Relaxed structures from a DFT study of these cases:
- an O vacancy near the interface of amorphous HfO2 on amorphous In3GaZn2O8
- an O vacancy with added F near the interface of amorphous HfO2 on amorphous In3GaZn2O8

They can include metastable forms and reference structures, such as a clean host or a free molecule. Learned potentials proposed many of the starting structures, and made any amorphous part.

A periodic cell (FGa10Hf40In30O159Zn20, charge +1), relaxed in r2SCAN:
260
Lattice="11 0 0 0 11 0 0 0 26.6804" pbc="T T T"
O 4.331 5.739 0.336
In 1.733 9.251 0.261
O 5.061 0.01 0.522
Ga 0.845 4.07 0.744
O 3.48 8.257 0.732
In 9.633 1.827 0.94
O 10.531 5.391 0.92
Zn 5.015 1.864 1.127
O 0.426 7.766 1.115
O 6.996 5.318 1.423
Zn 6.913 7.406 1.433
O 7.425 9.637 1.474
O 8.87 7.334 1.584
In 9.617 9.386 1.791
O 0.576 2.602 1.894
O 0.702 10.191 1.902
In 1.864 0.94 2.027
O 1.939 4.992 2.043
In 4.852 9.505 1.962
In 3.661 6.494 2.122
Zn 7.219 0.434 2.201
In 8.875 5.267 2.324
Zn 5.908 4.116 2.418
Ga 0.731 6.43 2.39
O 9.242 0.401 2.462
O 3.565 2.111 2.513
O 6.451 2.289 2.453
O 9.142 3.207 2.739
O 5.384 7.605 2.77
O 3.121 10.383 2.959
Zn 3.025 3.778 3.334
O 2.111 7.301 3.292
O 4.594 4.996 3.468
O 5.788 10.738 3.499
O 10.533 5.865 3.675
In 1.534 9.212 3.703
Zn 4.204 0.784 3.939
Zn 7.739 2.428 3.922
In 10.97 3.427 3.936
O 10.264 9.075 3.889
O 0.704 1.283 4.169
O 7.913 5.621 4.237
In 9.974 0.128 4.5
In 5.782 6.563 4.657
In 9.262 7.361 4.683
O 8.035 0.702 4.898
O 1.871 3.724 4.913
O 7.302 8.074 4.859
In 6.658 9.937 5.232
O 7.061 3.109 5.63
O 9.814 3.64 5.647
O 3.548 1.166 5.662
O 3.834 6.821 5.661
O 1.838 9.165 5.742
Ga 8.096 4.649 5.845
In 1.569 1.475 6.092
In 2.598 5.22 6.229
O 4.744 9.602 6.196
O 6.315 5.489 6.362
O 10.768 0.13 6.482
Ga 3.355 8.387 6.486
O 9.902 7.971 6.564
Zn 5.487 3.577 6.842
In 7.638 1.451 6.893
Zn 0.339 9.22 6.946
Ga 4.395 0.204 7.09
O 7.486 10.37 7.107
O 5.587 1.611 7.364
O 8.823 5.336 7.438
O 3.811 4.199 7.51
O 0.992 5.529 7.455
In 10.553 3.992 7.674
F 2.574 0.201 7.801
O 0.901 2.296 7.923
Ga 9.144 7.079 7.939
O 9.067 2.316 8.089
Zn 6.362 6.062 8.161
O 2.831 8.08 8.244
In 10.334 0.581 8.526
O 7.522 7.575 8.729
O 6.326 4.075 8.808
Zn 1.465 6.723 8.941
O 0.502 9.763 8.854
O 4.811 10.466 8.907
In 6.971 9.738 8.972
O 10.416 7.038 9.306
Zn 5.394 1.358 9.384
Zn 2.015 2.086 9.465
In 4.31 4.469 9.549
In 2.626 9.74 9.554
O 7.23 1.123 9.696
In 8.002 3.342 9.746
O 9.034 10.03 9.677
O 10.029 4.238 9.807
O 5.252 6.434 9.809
O 3.942 2.443 9.876
O 2.623 5.638 10.216
Ga 10.478 8.822 10.228
O 10.419 1.215 10.496
O 2.286 0.473 10.662
O 1.405 8.056 10.713
Ga 9.77 5.912 10.78
In 6.991 7.105 10.945
O 6.509 9.16 10.963
In 3.732 7.201 11.095
In 8.517 0.531 11.222
O 1.615 2.962 11.236
O 7.98 5.276 11.159
O 9.111 7.686 11.325
O 3.638 9.216 11.479
In 10.557 3.033 11.627
Zn 0.754 0.388 11.818
O 8.45 2.672 11.755
Ga 5.207 10.095 11.823
In 3.563 1.921 11.925
O 10.785 9.688 12.043
O 4.047 4.085 12.072
In 2.017 4.808 12.103
O 5.425 0.892 12.23
O 10.852 5.255 12.174
O 5.401 6.803 12.522
In 1.309 8.341 12.795
Zn 8.028 4.228 12.887
O 7.986 10.643 12.994
O 2.606 6.615 13.145
In 9.124 8.796 13.114
O 10.809 1.488 13.154
Ga 4.98 5.126 13.237
O 2.605 0.984 13.541
O 5.225 9.836 13.732
O 6.381 4.108 13.784
O 1.219 3.933 13.946
O 10.693 7.505 13.873
O 7.726 7.688 14.082
Zn 5.874 7.982 14.057
Hf 6.389 0.447 14.275
O 9.2 4.556 14.398
Hf 10.956 5.581 14.378
Zn 3.355 10.39 14.375
O 2.253 8.774 14.643
Zn 9.822 0.71 14.724
Hf 1.194 2.039 14.685
O 4.314 5.321 14.977
O 5.192 1.935 15.089
Hf 3.128 7.003 15.349
O 8.109 0.437 15.388
O 0.517 10.935 15.379
Zn 8.29 6.724 15.595
O 10.456 2.421 15.673
O 4.885 7.986 15.706
Hf 5.811 3.916 15.766
O 1.478 5.92 15.813
O 2.469 2.38 16.22
O 9.992 5.948 16.246
O 5.882 10.782 16.191
O 3.13 10.717 16.309
O 7.477 2.801 16.355
Hf 9.254 3.854 16.431
O 6.932 5.466 16.383
Hf 1.368 9.734 16.705
Hf 4.344 1.22 16.865
O 7.643 7.958 17.055
Hf 5.816 8.947 17.232
Hf 7.795 0.925 17.333
O 4.657 3.417 17.34
O 2.488 7.839 17.264
O 10.799 8.293 17.377
O 0.143 4.122 17.584
Hf 0.651 6.421 17.657
O 9.489 10.697 17.661
Hf 2.023 3.325 17.91
O 9.237 2.097 18.239
O 8.626 4.659 18.203
O 5.951 1.29 18.32
Hf 9.048 8.819 18.347
Hf 7.08 6.029 18.358
O 5.315 7.403 18.447
O 4.501 9.921 18.537
O 7.234 10.045 18.534
O 1.294 10.677 18.483
O 3.364 1.889 18.678
O 2.192 5.193 18.708
O 0.894 2.147 19.117
Hf 10.487 0.577 19.24
Hf 10.056 3.694 19.433
O 5.98 4.827 19.351
Hf 3.618 8.166 19.405
Hf 5.242 3.012 19.454
O 10.686 5.884 19.496
O 8.351 7.198 19.494
O 1.504 7.732 19.741
O 10.018 9.498 20.001
Hf 2.505 0.686 20.104
Hf 5.91 10.72 20.057
O 6.829 2.439 20.509
Hf 1.535 5.787 20.642
O 4.519 1.05 20.735
O 9.825 1.957 20.702
O 8.71 4.511 20.721
O 3.634 6.582 20.662
O 2.724 9.722 20.747
O 5.088 9.049 20.92
O 0.637 0.195 21.009
O 0.488 4.004 21.034
O 4.284 3.697 21.141
Hf 9.302 6.351 21.147
Hf 0.711 9.082 21.199
O 7.341 10.667 21.401
O 2.298 1.937 21.723
O 0.112 6.985 21.877
Hf 7.503 3.481 22
Hf 0.313 2.153 22.092
O 8.034 7.609 22.096
Hf 4.404 5.496 22.225
O 6.417 5.196 22.393
O 2.265 5.635 22.535
Hf 3.912 9.139 22.612
Hf 4.154 2.155 22.66
Hf 8.217 9.521 22.67
O 1.971 8.564 22.825
O 10.233 9.398 22.795
O 4.197 0.039 23.123
O 8.865 5.36 23.078
O 6.198 2.356 23.257
O 8.914 2.605 23.275
O 4.811 7.368 23.283
O 4.045 4.053 23.628
O 0.612 0.675 23.726
O 0.447 3.256 23.817
Hf 7.266 6.578 23.811
Hf 1.359 6.863 23.829
O 7.287 8.639 24.27
O 8.626 10.911 24.255
Hf 9.73 4.204 24.547
O 3.222 1.843 24.568
Hf 7.534 1.691 24.677
Hf 10.521 10.246 24.691
O 6.14 0.178 24.926
O 10.94 5.904 24.905
O 3.749 9.201 24.867
O 5.761 5.784 25.011
O 2.809 6.3 25.051
O 0.594 8.499 25.238
Hf 4.132 0.124 25.274
Hf 1.183 1.891 25.274
O 8.045 3.497 25.49
O 8.42 6.245 25.495
Hf 3.869 4.308 25.602
Hf 4.49 7.377 25.601
Hf 7.292 9.876 26.072
O 10.85 0.562 26.199
O 10.602 3.123 26.193
O 9.3 9.14 26.215
O 2.175 3.512 26.285
Zn 6.766 4.671 26.309
Hf 10.045 7.112 26.349
O 5.279 3.144 26.396
O 2.389 0.316 26.521
O 7.935 0.946 26.644
O 6.048 8.284 26.557

A periodic cell (FGa10Hf40In30O159Zn20, charge +2, net moment 1 μB), relaxed in r2SCAN:
260
Lattice="11 0 0 0 11 0 0 0 26.6804" pbc="T T T"
O 7.912 0.929 0.005
O 4.333 5.743 0.341
In 1.722 9.251 0.256
O 5.054 0.025 0.536
Ga 0.843 4.076 0.743
O 3.466 8.258 0.735
In 9.637 1.829 0.941
O 10.525 5.396 0.929
Zn 4.976 1.88 1.123
O 0.402 7.78 1.131
O 6.995 5.339 1.423
Zn 6.913 7.419 1.44
O 7.424 9.617 1.476
O 8.859 7.338 1.613
In 9.629 9.386 1.787
O 0.569 2.608 1.9
O 0.7 10.199 1.908
In 1.861 0.944 2.021
O 1.93 4.998 2.048
In 4.827 9.505 1.954
Zn 7.19 0.456 2.089
In 3.649 6.5 2.118
In 8.868 5.262 2.332
Zn 5.886 4.126 2.374
Ga 0.718 6.434 2.397
O 9.21 0.398 2.459
O 3.553 2.118 2.518
O 6.435 2.298 2.454
O 9.127 3.203 2.757
O 5.38 7.612 2.771
O 3.118 10.391 2.969
Zn 3.017 3.786 3.332
O 2.101 7.303 3.299
O 4.594 4.996 3.466
O 5.801 10.754 3.459
O 10.516 5.868 3.682
In 1.526 9.216 3.702
Zn 4.207 0.787 3.934
Zn 7.71 2.398 3.918
In 10.973 3.42 3.93
O 10.251 9.085 3.89
O 0.697 1.283 4.169
O 7.896 5.615 4.255
In 9.962 0.135 4.497
In 5.774 6.552 4.647
In 9.251 7.372 4.679
O 8.026 0.716 4.92
O 1.87 3.732 4.913
O 7.282 8.057 4.902
In 6.646 9.941 5.2
O 3.561 1.197 5.657
O 7.074 3.105 5.665
O 9.828 3.635 5.651
O 3.846 6.827 5.663
O 1.835 9.173 5.738
Ga 8.148 4.629 5.834
In 1.57 1.463 6.088
In 2.615 5.223 6.215
O 4.729 9.628 6.158
O 6.283 5.445 6.376
O 10.758 0.134 6.481
Ga 3.357 8.401 6.478
O 9.909 7.97 6.557
Zn 5.53 3.592 6.832
In 7.652 1.431 6.932
Zn 0.338 9.225 6.944
Ga 4.394 0.219 7.081
O 7.438 10.367 7.094
O 5.578 1.659 7.365
O 8.824 5.343 7.424
O 3.861 4.202 7.493
O 1.031 5.511 7.47
In 10.569 3.991 7.689
F 2.573 0.193 7.781
O 0.916 2.297 7.918
Ga 9.152 7.086 7.936
O 9.085 2.326 8.089
Zn 6.379 6.058 8.178
O 2.84 8.088 8.234
In 10.356 0.587 8.533
O 7.525 7.57 8.716
O 6.338 4.077 8.803
O 0.505 9.763 8.849
O 4.824 10.488 8.875
Zn 1.478 6.733 8.951
In 6.975 9.724 8.968
O 10.422 7.036 9.298
Zn 5.4 1.355 9.408
Zn 2.015 2.086 9.472
In 4.329 4.467 9.575
In 2.623 9.739 9.552
O 7.243 1.127 9.658
In 8.016 3.353 9.749
O 9.035 10.032 9.663
O 10.04 4.243 9.804
O 5.264 6.429 9.816
O 3.944 2.444 9.869
O 2.635 5.637 10.209
Ga 10.481 8.824 10.228
O 10.423 1.217 10.5
O 2.287 0.473 10.655
O 1.405 8.055 10.707
Ga 9.778 5.917 10.78
In 6.997 7.105 10.964
O 6.504 9.157 10.95
In 3.74 7.199 11.106
In 8.516 0.534 11.212
O 1.62 2.963 11.235
O 7.989 5.275 11.154
O 9.115 7.69 11.318
O 3.646 9.217 11.459
In 10.562 3.033 11.64
O 8.45 2.671 11.747
Zn 0.762 0.389 11.828
Ga 5.211 10.092 11.827
In 3.564 1.922 11.926
O 10.789 9.689 12.038
O 4.058 4.091 12.055
In 2.021 4.81 12.102
O 5.429 0.894 12.203
O 10.856 5.253 12.17
O 5.409 6.806 12.526
In 1.309 8.337 12.794
Zn 8.03 4.225 12.887
O 7.978 10.64 12.977
O 2.618 6.618 13.13
In 9.129 8.802 13.115
O 10.809 1.488 13.156
Ga 4.983 5.127 13.238
O 2.602 0.98 13.533
O 5.225 9.841 13.73
O 6.381 4.101 13.777
O 1.221 3.932 13.941
O 10.694 7.502 13.867
O 7.73 7.683 14.071
Zn 5.88 7.988 14.064
Hf 6.395 0.449 14.277
O 9.203 4.55 14.394
Hf 10.955 5.579 14.38
Zn 3.353 10.392 14.379
O 2.256 8.77 14.64
Zn 9.829 0.71 14.735
Hf 1.198 2.039 14.69
O 4.316 5.321 14.975
O 5.19 1.931 15.081
O 8.114 0.422 15.383
Hf 3.132 7.005 15.353
O 0.525 10.937 15.38
Zn 8.29 6.725 15.592
O 10.461 2.423 15.675
O 4.888 7.989 15.706
Hf 5.814 3.911 15.761
O 1.479 5.922 15.81
O 2.474 2.382 16.221
O 9.99 5.945 16.244
O 5.888 10.784 16.192
O 7.479 2.79 16.346
O 3.132 10.716 16.312
Hf 9.25 3.853 16.432
O 6.941 5.458 16.38
Hf 1.369 9.733 16.709
Hf 4.347 1.22 16.865
O 7.644 7.955 17.054
Hf 5.818 8.947 17.235
Hf 7.796 0.918 17.331
O 4.669 3.412 17.339
O 2.492 7.838 17.265
O 10.801 8.289 17.377
O 0.14 4.121 17.587
Hf 0.65 6.417 17.654
O 9.492 10.692 17.66
Hf 2.018 3.322 17.912
O 9.235 2.091 18.242
O 8.624 4.653 18.207
O 5.953 1.287 18.323
Hf 9.049 8.814 18.346
Hf 7.078 6.025 18.357
O 5.315 7.4 18.446
O 4.502 9.92 18.541
O 7.237 10.042 18.535
O 1.295 10.674 18.487
O 3.365 1.89 18.679
O 2.191 5.19 18.709
O 0.891 2.143 19.121
Hf 10.485 0.573 19.242
Hf 10.053 3.689 19.434
O 5.983 4.823 19.359
Hf 3.619 8.163 19.403
Hf 5.242 3.009 19.451
O 10.685 5.882 19.499
O 8.349 7.194 19.494
O 1.503 7.73 19.744
O 10.017 9.493 20.004
Hf 2.506 0.681 20.101
Hf 5.912 10.721 20.057
O 6.824 2.429 20.516
Hf 1.535 5.785 20.64
O 4.517 1.045 20.738
O 9.823 1.954 20.708
O 8.713 4.507 20.73
O 3.633 6.581 20.663
O 2.725 9.718 20.75
O 5.09 9.049 20.924
O 0.638 0.193 21.012
O 0.489 3.999 21.035
O 4.285 3.692 21.144
Hf 9.302 6.35 21.143
Hf 0.711 9.079 21.198
O 7.344 10.669 21.404
O 2.3 1.932 21.725
O 0.11 6.983 21.883
Hf 7.5 3.475 21.998
Hf 0.318 2.151 22.086
O 8.033 7.608 22.098
Hf 4.403 5.49 22.22
O 6.416 5.191 22.395
O 2.265 5.631 22.537
Hf 3.911 9.139 22.608
Hf 4.151 2.152 22.659
Hf 8.215 9.52 22.667
O 1.968 8.562 22.831
O 10.227 9.403 22.8
O 4.197 0.037 23.13
O 8.863 5.359 23.089
O 6.197 2.355 23.272
O 8.9 2.601 23.29
O 4.806 7.366 23.289
O 4.044 4.051 23.631
O 0.613 0.671 23.732
O 0.441 3.251 23.819
Hf 7.263 6.572 23.803
Hf 1.356 6.859 23.822
O 7.279 8.634 24.27
O 8.613 10.905 24.277
Hf 9.728 4.195 24.546
O 3.221 1.843 24.575
Hf 7.522 1.696 24.684
Hf 10.52 10.245 24.689
O 6.136 0.175 24.937
O 10.937 5.901 24.909
O 3.742 9.2 24.875
O 5.759 5.785 25.012
O 2.807 6.297 25.057
O 0.586 8.495 25.243
Hf 4.127 0.122 25.274
Hf 1.181 1.893 25.274
O 8.056 3.481 25.522
O 8.409 6.248 25.506
Hf 3.867 4.311 25.6
Hf 4.483 7.375 25.593
Hf 7.294 9.858 26.046
O 10.841 0.565 26.205
O 10.607 3.127 26.2
O 9.298 9.133 26.222
O 2.179 3.51 26.295
Zn 6.78 4.688 26.302
Hf 10.043 7.105 26.345
O 5.285 3.16 26.411
O 2.384 0.314 26.527
O 6.04 8.292 26.567

A periodic cell (FGa10Hf40In30O159Zn20, charge +1), relaxed in HSE06:
260
Lattice="11 0 0 0 11 0 0 0 26.6804" pbc="T T T"
O 4.327 5.795 0.332
In 1.726 9.255 0.265
O 5.044 0.035 0.544
O 3.482 8.296 0.728
Ga 0.835 4.072 0.752
In 9.648 1.824 0.943
O 10.528 5.399 0.922
O 0.431 7.773 1.107
Zn 5.007 1.879 1.158
O 7.025 5.34 1.419
Zn 6.912 7.427 1.433
O 7.439 9.658 1.463
O 8.876 7.357 1.573
In 9.614 9.402 1.79
O 0.591 2.591 1.894
O 0.698 10.198 1.903
In 1.877 0.939 1.996
O 1.939 5.016 2.019
In 4.832 9.529 1.971
In 3.664 6.525 2.117
Zn 7.213 0.438 2.216
In 8.888 5.284 2.334
Zn 5.916 4.135 2.38
Ga 0.732 6.44 2.383
O 9.243 0.414 2.462
O 3.55 2.113 2.536
O 6.465 2.304 2.462
O 9.171 3.228 2.749
O 5.377 7.635 2.769
O 3.099 10.392 2.961
Zn 3.025 3.81 3.312
O 2.113 7.327 3.263
O 4.606 5.023 3.434
O 5.769 10.741 3.512
O 10.522 5.918 3.664
In 1.52 9.216 3.692
Zn 7.756 2.441 3.924
O 10.25 9.094 3.885
Zn 4.172 0.784 3.96
In 10.979 3.414 3.957
O 0.668 1.305 4.213
O 7.922 5.635 4.24
In 9.96 0.13 4.499
In 5.771 6.567 4.653
In 9.248 7.38 4.673
O 7.288 8.08 4.847
O 8.029 0.695 4.896
O 1.868 3.793 4.871
In 6.64 9.93 5.232
O 7.077 3.113 5.636
O 9.822 3.664 5.649
O 3.509 1.135 5.691
O 3.814 6.815 5.659
O 1.821 9.166 5.725
Ga 8.1 4.657 5.841
In 1.536 1.382 6.124
In 2.585 5.214 6.236
O 4.731 9.594 6.193
O 6.316 5.498 6.346
O 10.74 0.097 6.49
Ga 3.336 8.385 6.473
O 9.891 7.937 6.558
Zn 5.496 3.581 6.845
In 7.626 1.446 6.88
Zn 0.323 9.195 6.944
Ga 4.398 0.186 7.104
O 7.451 10.375 7.103
O 5.582 1.608 7.345
O 8.812 5.316 7.447
O 3.826 4.229 7.505
O 0.997 5.489 7.48
In 10.545 3.969 7.672
F 2.579 0.161 7.831
O 0.89 2.264 7.917
Ga 9.139 7.053 7.938
O 9.061 2.284 8.072
Zn 6.362 6.043 8.157
O 2.796 8.088 8.225
In 10.304 0.558 8.532
O 7.517 7.564 8.717
O 6.326 4.067 8.817
O 0.467 9.748 8.858
O 4.841 10.462 8.901
Zn 1.465 6.704 8.953
In 6.963 9.712 8.961
O 10.399 7.022 9.312
Zn 5.394 1.355 9.37
Zn 2.01 2.058 9.466
In 4.305 4.46 9.537
In 2.59 9.703 9.571
O 7.231 1.169 9.717
In 8 3.322 9.738
O 9.005 10.03 9.678
O 10.008 4.214 9.797
O 5.246 6.415 9.816
O 3.937 2.442 9.878
O 2.636 5.629 10.229
Ga 10.452 8.809 10.228
O 10.398 1.194 10.496
O 2.281 0.445 10.665
O 1.39 8.052 10.709
Ga 9.756 5.89 10.775
In 6.981 7.088 10.928
O 6.507 9.138 10.952
In 3.745 7.169 11.122
In 8.497 0.534 11.221
O 1.603 2.946 11.224
O 7.974 5.274 11.157
O 9.094 7.673 11.317
O 3.656 9.181 11.439
In 10.555 3.012 11.614
Zn 0.735 0.37 11.812
O 8.463 2.673 11.752
Ga 5.207 10.072 11.814
In 3.559 1.905 11.914
O 10.773 9.663 12.04
O 4.03 4.06 12.091
In 2.013 4.781 12.094
O 5.408 0.867 12.221
O 10.849 5.228 12.154
O 5.409 6.775 12.528
In 1.283 8.3 12.781
Zn 8.014 4.211 12.886
O 7.984 10.637 12.984
O 2.606 6.595 13.117
In 9.11 8.781 13.093
O 10.818 1.482 13.154
Ga 4.964 5.104 13.246
O 2.619 0.99 13.537
O 5.222 9.824 13.722
O 6.369 4.096 13.791
O 10.676 7.476 13.845
O 1.218 3.92 13.929
O 7.73 7.733 14.12
Zn 5.87 7.97 14.058
Hf 6.386 0.432 14.271
O 9.192 4.547 14.398
Hf 10.947 5.555 14.357
Zn 3.344 10.382 14.372
O 2.247 8.763 14.597
Zn 9.829 0.72 14.741
Hf 1.202 2.027 14.677
O 4.316 5.322 14.983
O 5.208 1.924 15.097
Hf 3.111 7.004 15.335
O 8.102 0.452 15.383
O 0.525 10.939 15.39
Zn 8.293 6.731 15.606
O 10.469 2.433 15.666
O 4.871 7.979 15.708
Hf 5.815 3.915 15.772
O 1.471 5.9 15.782
O 2.47 2.371 16.222
O 9.999 5.94 16.23
O 5.884 10.775 16.193
O 3.133 10.707 16.311
O 7.479 2.806 16.37
Hf 9.257 3.852 16.435
O 6.938 5.463 16.39
Hf 1.371 9.733 16.719
Hf 4.343 1.222 16.864
O 7.638 7.95 17.081
O 2.431 7.83 17.205
Hf 5.809 8.94 17.231
Hf 7.792 0.929 17.331
O 4.659 3.399 17.335
O 10.782 8.291 17.387
O 0.144 4.125 17.585
Hf 0.645 6.414 17.622
O 9.476 10.703 17.675
Hf 2.023 3.326 17.904
O 9.245 2.103 18.233
O 8.644 4.674 18.201
O 5.95 1.286 18.329
Hf 7.091 6.029 18.362
Hf 9.043 8.824 18.364
O 5.319 7.408 18.459
O 4.507 9.913 18.545
O 7.226 10.045 18.532
O 1.291 10.684 18.489
O 3.366 1.899 18.683
O 2.186 5.197 18.693
O 0.901 2.154 19.118
Hf 10.49 0.589 19.24
O 5.985 4.815 19.327
Hf 10.064 3.703 19.433
Hf 5.245 3.009 19.462
O 10.704 5.905 19.494
O 8.357 7.202 19.507
Hf 3.666 8.175 19.473
O 1.555 7.755 19.77
O 10.029 9.51 20.005
Hf 5.903 10.724 20.049
Hf 2.502 0.705 20.111
O 6.829 2.446 20.519
Hf 1.548 5.803 20.63
O 4.518 1.054 20.737
O 9.837 1.971 20.697
O 8.713 4.519 20.716
O 3.653 6.553 20.667
O 2.73 9.754 20.776
O 5.071 9.042 20.927
O 0.639 0.214 21.008
O 0.489 4.019 21.028
Hf 9.318 6.353 21.146
O 4.313 3.701 21.166
Hf 0.722 9.097 21.203
O 7.328 10.642 21.394
O 2.304 1.951 21.73
O 0.126 6.998 21.873
Hf 7.502 3.499 22.002
Hf 0.319 2.172 22.089
O 8.06 7.61 22.105
Hf 4.403 5.501 22.258
O 6.421 5.215 22.401
O 2.265 5.644 22.532
Hf 3.906 9.165 22.638
Hf 4.162 2.164 22.673
Hf 8.228 9.524 22.667
O 1.974 8.576 22.834
O 10.242 9.409 22.797
O 4.216 0.06 23.14
O 8.869 5.359 23.069
O 6.207 2.367 23.264
O 8.912 2.621 23.274
O 4.802 7.39 23.286
O 0.609 0.693 23.723
O 4.048 4.054 23.653
O 0.435 3.266 23.821
Hf 7.28 6.585 23.81
Hf 1.361 6.872 23.823
O 8.631 10.911 24.247
O 7.304 8.645 24.265
O 3.221 1.842 24.582
Hf 9.723 4.224 24.556
Hf 7.552 1.697 24.67
Hf 10.531 10.257 24.688
O 10.947 5.92 24.906
O 3.753 9.223 24.863
O 6.148 0.198 24.951
O 5.765 5.812 25.01
O 2.821 6.316 25.041
O 0.604 8.516 25.241
Hf 4.138 0.139 25.292
Hf 1.179 1.911 25.267
O 8.032 3.506 25.476
O 8.441 6.234 25.48
Hf 3.851 4.351 25.619
Hf 4.498 7.406 25.601
Hf 7.314 9.889 26.067
O 10.859 0.576 26.19
O 10.592 3.131 26.201
O 9.316 9.151 26.212
O 2.16 3.532 26.278
Zn 6.767 4.689 26.305
Hf 10.049 7.123 26.357
O 2.386 0.314 26.531
O 5.242 3.216 26.477
O 6.058 8.31 26.547
O 7.964 0.958 26.629
